Relaxed point defects in MgMoO4 (P2/c)

Each is one defect in a periodic cell, named by the atoms that it adds and removes. Nearby atoms may have rearranged, and its site needn't be the most stable one. Unless it was free, the lattice is the bulk crystal's, which may come from another functional.

V in place of one Mg atom (Mg15Mo16O64V, atomic moments summing to 2.7 μB), relaxed in HSE06:
96
Lattice="9.3801 -5.7002 0.0075 -9.3801 -5.7002 -0.0075 0.0024 -5.7002 -9.7688" pbc="T T T"
O -3.362 -14.857 -9.495
O 1.339 -14.857 -9.466
O -3.354 -9.158 -9.494
O 1.35 -9.158 -9.482
O -3.533 -12.109 -9.281
O 1.155 -12.098 -9.284
O 5.841 -12.119 -9.276
O 1.169 -6.4 -9.281
Mo -2.329 -13.169 -8.556
Mg -4.691 -10.389 -8.557
V 0.002 -16.2 -8.549
Mo 2.334 -13.169 -8.543
Mg 0.003 -10.367 -8.549
Mg 4.697 -10.389 -8.541
Mo -2.354 -7.492 -8.55
Mo 2.358 -7.492 -8.548
O -5.835 -12.12 -7.825
O -1.15 -12.097 -7.816
O 3.539 -12.109 -7.819
O -1.164 -6.4 -7.817
O -1.334 -14.855 -7.632
O -6.013 -9.156 -7.611
O -1.344 -9.158 -7.616
O 3.359 -9.158 -7.605
O 1.345 -13.62 -7.042
O -3.354 -7.949 -7.037
O 1.339 -7.932 -7.045
O 6.043 -7.945 -7.037
O -3.533 -10.7 -6.846
O 1.158 -10.68 -6.838
O 5.851 -10.7 -6.836
O 1.171 -4.959 -6.84
Mg -0.002 -12.406 -6.107
Mo -7 -9.612 -6.1
Mo -2.355 -9.629 -6.108
Mo 2.349 -9.62 -6.099
Mo 7.039 -9.622 -6.11
Mg -4.689 -6.719 -6.109
Mg 0.002 -6.719 -6.096
Mg 4.696 -6.736 -6.105
O -5.834 -10.706 -5.373
O -1.154 -10.687 -5.377
O 3.536 -10.694 -5.372
O -1.14 -4.985 -5.388
O -6.028 -7.942 -5.181
O -1.335 -7.937 -5.168
O 3.353 -7.946 -5.164
O 8.052 -7.938 -5.16
O -8.027 -9.153 -4.594
O -3.356 -9.167 -4.611
O 1.339 -9.158 -4.597
O 6.033 -9.163 -4.604
O 1.155 -12.096 -4.397
O -3.532 -6.417 -4.395
O 1.16 -6.405 -4.397
O 5.848 -6.416 -4.397
Mg -4.688 -10.396 -3.669
Mg -0.004 -10.37 -3.659
Mg 4.691 -10.38 -3.661
Mo -7.05 -7.475 -3.671
Mo -2.328 -7.475 -3.667
Mo 2.342 -7.478 -3.659
Mo 7.041 -7.478 -3.663
Mg 0.008 -4.67 -3.67
O -1.157 -12.105 -2.934
O -5.845 -6.418 -2.944
O -1.152 -6.397 -2.934
O 3.536 -6.417 -2.927
O -6.021 -9.167 -2.726
O -1.35 -9.153 -2.743
O 3.35 -9.163 -2.718
O -1.336 -3.458 -2.732
O -3.349 -7.941 -2.157
O 1.331 -7.938 -2.163
O 6.03 -7.946 -2.158
O 1.338 -2.236 -2.162
O -3.534 -4.993 -1.957
O 1.156 -4.986 -1.951
O 5.836 -5.005 -1.956
O 1.143 -10.685 -1.94
Mo -2.377 -9.612 -1.237
Mo 2.344 -9.622 -1.211
Mg -4.689 -6.719 -1.228
Mg 0.005 -6.706 -1.223
Mg 4.687 -6.736 -1.217
Mo -2.346 -3.92 -1.231
Mo 2.359 -3.929 -1.222
Mg 0 -1.018 -1.234
O -1.168 -10.66 -0.489
O -5.849 -5 -0.493
O -1.155 -4.98 -0.49
O 3.536 -5.001 -0.482
O -1.342 -7.92 -0.288
O 3.339 -7.946 -0.286
O -1.336 -2.232 -0.284
O 3.356 -2.249 -0.293

V in place of one Mg atom (Mg15Mo16O64V, charge -1, atomic moments summing to 3.7 μB), loosely relaxed in HSE06:
96
Lattice="9.3801 -5.7002 0.0075 -9.3801 -5.7002 -0.0075 0.0024 -5.7002 -9.7688" pbc="T T T"
O -3.344 -14.841 -9.501
O -3.393 -9.159 -9.523
O 1.339 -9.151 -9.496
O 1.295 -14.91 -9.438
O -3.496 -12.11 -9.31
O 1.14 -12.105 -9.279
O 5.774 -12.046 -9.252
O 1.103 -6.329 -9.281
Mo -2.31 -13.17 -8.573
Mg -4.708 -10.412 -8.551
Mg 4.723 -10.41 -8.555
Mo -2.37 -7.504 -8.566
V 0.007 -16.283 -8.549
Mo 2.314 -13.175 -8.529
Mg 0.004 -10.349 -8.55
Mo 2.373 -7.514 -8.506
O -5.761 -12.076 -7.871
O -1.136 -12.101 -7.82
O 3.499 -12.113 -7.795
O -1.102 -6.297 -7.825
O -1.293 -14.895 -7.653
O -6.029 -9.154 -7.609
O -1.311 -9.152 -7.573
O 3.379 -9.155 -7.58
O 6.075 -7.953 -7.056
O 1.32 -13.637 -7.034
O 1.313 -7.961 -7.017
O -3.364 -7.949 -7.02
O 1.162 -4.978 -6.852
O -3.522 -10.699 -6.848
O 1.154 -10.694 -6.837
O 5.858 -10.688 -6.811
Mg 4.69 -6.742 -6.155
Mg -0.005 -12.395 -6.102
Mo -7.008 -9.617 -6.105
Mo -2.351 -9.613 -6.112
Mo 2.335 -9.617 -6.097
Mo 7.06 -9.624 -6.107
Mg -4.683 -6.725 -6.114
Mg -0.015 -6.739 -6.114
O -5.841 -10.702 -5.375
O -1.16 -10.687 -5.362
O 3.535 -10.682 -5.365
O -1.134 -4.979 -5.362
O -6.032 -7.947 -5.198
O 3.357 -7.935 -5.15
O 8.053 -7.938 -5.172
O -1.33 -7.936 -5.147
O -8.035 -9.159 -4.614
O -3.353 -9.161 -4.593
O 1.34 -9.162 -4.582
O 6.038 -9.161 -4.609
O 1.158 -12.102 -4.407
O -3.534 -6.414 -4.396
O 1.161 -6.408 -4.392
O 5.845 -6.421 -4.408
Mg -4.686 -10.395 -3.671
Mg -0.013 -10.379 -3.667
Mg 4.692 -10.369 -3.664
Mo -7.042 -7.479 -3.678
Mo -2.339 -7.476 -3.662
Mo 2.348 -7.475 -3.651
Mo 7.036 -7.48 -3.663
Mg 0.016 -4.664 -3.648
O -5.844 -6.413 -2.954
O -1.157 -12.115 -2.929
O -1.155 -6.401 -2.93
O 3.541 -6.422 -2.909
O -6.02 -9.162 -2.755
O -1.339 -9.155 -2.729
O 3.342 -9.165 -2.714
O -1.346 -3.457 -2.739
O -3.347 -7.943 -2.151
O 6.015 -7.938 -2.171
O 1.327 -2.233 -2.196
O 1.331 -7.934 -2.144
O 1.141 -10.679 -1.964
O -3.536 -4.988 -1.968
O 1.164 -4.96 -1.95
O 5.85 -4.991 -1.964
Mo -2.361 -9.617 -1.231
Mo 2.328 -9.625 -1.215
Mg -4.704 -6.735 -1.23
Mg 0.011 -6.677 -1.231
Mg 4.698 -6.734 -1.156
Mo -2.354 -3.912 -1.223
Mo 2.383 -3.898 -1.208
Mg 0.02 -1.051 -1.199
O -1.149 -10.672 -0.482
O -5.857 -4.993 -0.518
O -1.16 -4.982 -0.487
O 3.535 -5.01 -0.484
O 3.301 -7.96 -0.269
O -1.314 -7.928 -0.298
O -1.329 -2.253 -0.294
O 3.352 -2.256 -0.348
